Relaxed structures: Fd-3m MgAl2O4(111) on R-3m LiCoO2(0001)

2 cells of MgAl2O4(111) on 8 of LiCoO2(0001), with [1-10] along [1-210]; the film is strained by −1.7% and −1.7% in the plane and +0.8% along its normal. The learned potential PET-MAD placed the film on the substrate, for up to three pairs of terminations. DFT then relaxed up to 6 Å on each side of the interface, with the rest of the substrate held and the rest of the film rigid, and the same atoms of each slab alone.

The interface (32 Al, 32 Co, 32 Li, 16 Mg and 128 O atoms), relaxed in r2SCAN+rVV10:
240
Lattice="-5.6061 0 0 0 -9.7101 0 0 0 50.4" pbc="T T F"
Li -4.248 -8.926 6.804
Li -0.043 -6.499 6.804
Li -1.445 -4.071 6.804
Li -2.846 -1.644 6.804
O -5.594 -9.704 7.747
O -4.223 -7.295 7.685
O -1.389 -7.276 7.747
O -0.018 -4.867 7.685
O -2.791 -4.849 7.747
O -4.192 -2.421 7.747
O -1.419 -2.439 7.685
O -2.821 -0.012 7.685
Co -2.795 -8.088 8.702
Co -4.196 -5.661 8.702
Co -5.598 -3.233 8.702
Co -1.393 -0.806 8.702
Co -0.008 -8.097 8.751
Co -1.409 -5.669 8.751
Co -2.811 -3.242 8.751
Co -4.212 -0.814 8.751
O -4.19 -8.893 9.75
O -1.417 -8.91 9.734
O -5.591 -6.466 9.75
O -2.818 -6.482 9.734
O -4.22 -4.055 9.734
O -1.387 -4.038 9.75
O -2.788 -1.611 9.75
O -0.015 -1.627 9.734
Li -5.602 -9.709 11.048
Li -4.202 -7.285 11.04
Li -1.397 -7.281 11.048
Li -5.604 -4.857 11.04
Li -2.799 -4.854 11.048
Li -4.2 -2.426 11.048
Li -1.399 -2.43 11.04
Li -2.801 -0.002 11.04
O -2.803 -8.092 12.352
O 0 -8.092 12.352
O -4.205 -5.664 12.352
O -1.401 -5.664 12.352
O -2.803 -3.237 12.352
O 0 -3.237 12.352
O -4.205 -0.809 12.352
O -1.401 -0.809 12.352
Co -4.205 -8.901 13.373
Co -1.401 -8.901 13.373
Co -2.803 -6.473 13.373
Co 0 -6.473 13.373
Co -4.205 -4.046 13.373
Co -1.401 -4.046 13.373
Co -2.803 -1.618 13.373
Co 0 -1.618 13.373
O -4.205 -7.283 14.394
O -1.401 -7.283 14.394
O -2.803 -4.855 14.394
O 0 -4.855 14.394
O -4.205 -2.428 14.394
O -1.401 -2.428 14.394
O -2.803 0 14.394
O 0 0 14.394
Li -2.803 -8.092 15.683
Li 0 -8.092 15.683
Li -4.205 -5.664 15.683
Li -1.401 -5.664 15.683
Li -2.803 -3.237 15.683
Li 0 -3.237 15.683
Li -4.205 -0.809 15.683
Li -1.401 -0.809 15.683
O -4.205 -8.901 16.972
O -1.401 -8.901 16.972
O -2.803 -6.473 16.972
O 0 -6.473 16.972
O -4.205 -4.046 16.972
O -1.401 -4.046 16.972
O -2.803 -1.618 16.972
O 0 -1.618 16.972
Co -4.205 -7.283 17.993
Co -1.401 -7.283 17.993
Co -2.803 -4.855 17.993
Co 0 -4.855 17.993
Co -4.205 -2.428 17.993
Co -1.401 -2.428 17.993
Co -2.803 0 17.993
Co 0 0 17.993
O -2.803 -8.092 19.014
O 0 -8.092 19.014
O -4.205 -5.664 19.014
O -1.401 -5.664 19.014
O -2.803 -3.237 19.014
O 0 -3.237 19.014
O -4.205 -0.809 19.014
O -1.401 -0.809 19.014
Li -4.206 -8.899 20.317
Li -1.404 -8.908 20.324
Li -2.8 -6.476 20.307
Li -0.007 -6.476 20.308
Li -4.206 -4.042 20.295
Li -1.403 -4.046 20.307
Li -2.794 -1.604 20.309
Li -0.012 -1.604 20.309
O -2.784 -9.705 21.609
O -0.025 -9.705 21.609
O -4.208 -7.284 21.6
O -1.405 -7.265 21.623
O -2.797 -4.855 21.596
O -0.012 -4.854 21.596
O -4.208 -2.434 21.585
O -1.405 -2.403 21.61
Co -2.807 -8.09 22.632
Co -0.003 -8.09 22.632
Co -4.207 -5.66 22.583
Co -1.405 -5.673 22.634
Co -5.598 -3.216 22.607
Co -2.818 -3.216 22.607
Co -4.208 -0.809 22.606
Co -1.405 -0.807 22.661
O -4.208 -8.925 23.594
O -4.208 -4.007 23.604
O -1.405 -4.027 23.606
O -5.563 -1.622 23.636
O -2.853 -1.622 23.636
O -1.405 -8.872 23.674
O -5.597 -6.471 23.657
O -2.818 -6.472 23.657
Li -4.242 -5.41 24.795
Li -2.736 -0.098 25.006
Li -0.086 -0.096 25.007
Li -4.214 -7.8 25.057
Al -1.415 -3.964 25.347
Mg -4.216 -2.351 25.34
Mg -1.414 -7.23 25.427
O -5.538 -8.075 26.327
O -2.894 -8.076 26.328
O -1.411 -5.46 26.269
O -0.107 -3.251 26.256
O -2.72 -3.249 26.259
O -4.216 -0.662 26.292
O -1.413 -0.725 26.375
O -4.215 -5.615 26.495
Al -5.603 -9.626 27.394
Al -2.83 -9.626 27.395
Al -4.216 -7.251 27.422
Al -1.413 -2.288 27.416
Al -5.589 -4.817 27.468
Al -2.843 -4.818 27.467
O -1.413 -3.966 28.342
O -4.216 -8.844 28.393
O -1.413 -9.024 28.541
O -4.215 -4.135 28.55
O -2.664 -1.469 28.521
O -0.162 -1.469 28.52
O -5.475 -6.319 28.565
O -2.957 -6.318 28.565
Mg -1.413 -7.245 29.202
Mg -4.216 -2.336 29.203
Al -4.216 -5.607 29.793
Al -1.413 -0.736 29.767
Mg -4.217 -8.836 30.329
Mg -1.414 -3.979 30.312
O -4.214 -7.048 31.004
O -5.473 -4.873 31.005
O -2.96 -4.876 31.004
O -1.411 -2.193 31.004
O -2.67 -0.018 31.005
O -0.157 -0.021 31.004
O -1.411 -7.218 31.14
O -4.215 -2.363 31.14
Al -1.413 -8.836 32.117
Al -2.813 -6.408 32.117
Al -0.01 -6.408 32.117
Al -4.216 -3.981 32.117
Al -2.813 -1.553 32.117
Al -0.01 -1.553 32.117
O -4.216 -5.599 33.094
O -1.413 -0.744 33.094
O -2.668 -7.941 33.23
O -0.155 -7.944 33.229
O -1.414 -5.769 33.23
O -5.471 -3.086 33.23
O -2.958 -3.089 33.229
O -4.217 -0.914 33.23
Mg -4.215 -8.836 33.905
Mg -1.412 -3.981 33.905
Al -1.412 -7.218 34.463
Al -4.215 -2.363 34.463
Mg -4.217 -5.599 35.021
Mg -1.413 -0.744 35.021
O -1.411 -8.667 35.696
O -2.67 -6.492 35.697
O -0.157 -6.494 35.696
O -4.214 -3.812 35.696
O -5.473 -1.636 35.697
O -2.96 -1.639 35.696
O -4.215 -8.836 35.832
O -1.411 -3.981 35.832
Al -2.813 -8.026 36.809
Al -0.01 -8.027 36.809
Al -1.413 -5.599 36.809
Al -2.813 -3.172 36.809
Al -0.01 -3.171 36.809
Al -4.216 -0.744 36.809
O -1.413 -7.217 37.786
O -4.216 -2.362 37.786
O -5.471 -9.559 37.923
O -2.958 -9.562 37.922
O -4.217 -7.387 37.923
O -2.668 -4.704 37.923
O -0.155 -4.707 37.922
O -1.414 -2.532 37.923
Mg -1.411 -0.744 38.632
Mg -4.214 -5.603 38.682
Al -4.215 -8.844 39.171
Al -1.412 -3.965 39.156
Mg -1.41 -7.262 39.704
Mg -4.213 -2.317 39.748
O -5.458 -8.068 40.351
O -2.968 -8.069 40.35
O -1.411 -5.479 40.404
O -2.685 -3.301 40.355
O -0.137 -3.301 40.353
O -4.215 -0.535 40.362
O -1.411 -0.771 40.515
O -4.213 -5.598 40.692
Al -4.214 -7.333 41.468
Al -2.745 -4.732 41.498
Al -0.076 -4.732 41.498
Al -2.805 -9.687 41.589
Al -0.015 -9.688 41.589
Al -1.411 -2.318 41.618
O -1.41 -8.942 42.454
O -4.213 -8.813 42.478
O -1.411 -3.999 42.474
O -2.729 -1.523 42.513
O -0.092 -1.524 42.514
O -5.517 -6.328 42.777
O -2.91 -6.326 42.782
O -4.215 -4.093 42.79
Mg -1.412 -7.348 43.228
Mg -4.213 -2.241 43.223
Al -4.215 -5.596 43.611

The strained slab of Fd-3m MgAl2O4(111) alone (32 Al, 16 Mg and 64 O atoms), relaxed in r2SCAN+rVV10:
112
Lattice="-5.6061 0 0 0 -9.7101 0 0 0 33.6" pbc="T T F"
O -2.828 -3.207 7.243
Al -1.502 -3.894 7.931
Mg -4.199 -2.237 8.106
Mg -1.427 -7.285 8.384
O -1.49 -5.386 8.824
O -0.165 -3.225 8.802
O -5.539 -8.064 9.048
O -2.886 -8.08 9.086
O -4.182 -5.562 9.12
O -1.385 -0.827 9.135
O -4.187 -0.768 9.176
Al -2.803 -9.651 10.009
Al -5.57 -9.615 9.997
Al -4.225 -7.294 9.974
Al -5.542 -4.812 10.046
Al -2.858 -4.991 10.202
Al -1.238 -2.194 10.246
O -1.467 -3.94 10.845
O -4.215 -8.819 11.076
O -1.389 -9.054 11.223
O -5.516 -6.245 11.213
O -4.195 -4.099 11.158
O -2.956 -6.35 11.303
O -2.587 -1.523 11.259
O -0.08 -1.481 11.337
Mg -1.384 -7.292 11.895
Mg -4.133 -2.333 11.926
Al -4.242 -5.625 12.485
Al -1.393 -0.709 12.477
Mg -4.216 -8.836 12.988
Mg -1.417 -3.962 12.973
O -4.217 -7.039 13.697
O -5.476 -4.863 13.697
O -2.963 -4.866 13.697
O -1.414 -2.184 13.697
O -2.673 -0.008 13.697
O -0.16 -0.011 13.697
O -1.414 -7.208 13.833
O -4.217 -2.353 13.833
Al -1.416 -8.826 14.81
Al -2.816 -6.399 14.809
Al -0.013 -6.398 14.81
Al -4.219 -3.971 14.81
Al -2.816 -1.543 14.81
Al -0.013 -1.544 14.809
O -4.219 -5.589 15.787
O -1.416 -0.734 15.787
O -2.671 -7.931 15.923
O -0.158 -7.934 15.922
O -1.416 -5.759 15.923
O -5.474 -3.076 15.923
O -2.961 -3.079 15.922
O -4.22 -0.904 15.923
Mg -4.218 -8.827 16.598
Mg -1.414 -3.972 16.598
Al -1.415 -7.208 17.156
Al -4.218 -2.353 17.156
Mg -4.219 -5.589 17.714
Mg -1.416 -0.734 17.714
O -1.414 -8.657 18.389
O -2.673 -6.482 18.39
O -0.16 -6.484 18.389
O -4.217 -3.802 18.389
O -5.476 -1.627 18.39
O -2.963 -1.629 18.389
O -4.217 -8.827 18.525
O -1.414 -3.972 18.525
Al -2.816 -8.017 19.502
Al -0.013 -8.017 19.502
Al -1.416 -5.59 19.502
Al -2.816 -3.162 19.502
Al -0.013 -3.162 19.502
Al -4.219 -0.735 19.502
O -1.416 -7.208 20.479
O -4.219 -2.352 20.479
O -2.961 -9.552 20.614
O -5.474 -9.549 20.615
O -4.22 -7.377 20.615
O -2.671 -4.694 20.615
O -0.158 -4.697 20.614
O -1.416 -2.522 20.615
Mg -1.414 -0.734 21.324
Mg -4.217 -5.593 21.375
Al -1.415 -3.955 21.849
Al -4.217 -8.835 21.863
Mg -1.413 -7.252 22.396
Mg -4.216 -2.308 22.441
O -5.461 -8.059 23.044
O -2.971 -8.059 23.043
O -2.688 -3.291 23.047
O -0.14 -3.292 23.046
O -1.413 -5.469 23.096
O -4.218 -0.525 23.055
O -1.414 -0.762 23.208
O -4.216 -5.588 23.385
Al -4.217 -7.323 24.161
Al -2.748 -4.723 24.19
Al -0.079 -4.723 24.19
Al -2.808 -9.678 24.282
Al -0.018 -9.678 24.282
Al -1.413 -2.308 24.311
O -1.413 -8.932 25.147
O -4.215 -8.803 25.171
O -1.413 -3.99 25.167
O -2.732 -1.514 25.206
O -0.095 -1.514 25.207
O -5.52 -6.319 25.47
O -2.913 -6.317 25.475
O -4.218 -4.084 25.483
Mg -1.415 -7.339 25.921
Mg -4.216 -2.232 25.916
Al -4.218 -5.586 26.304
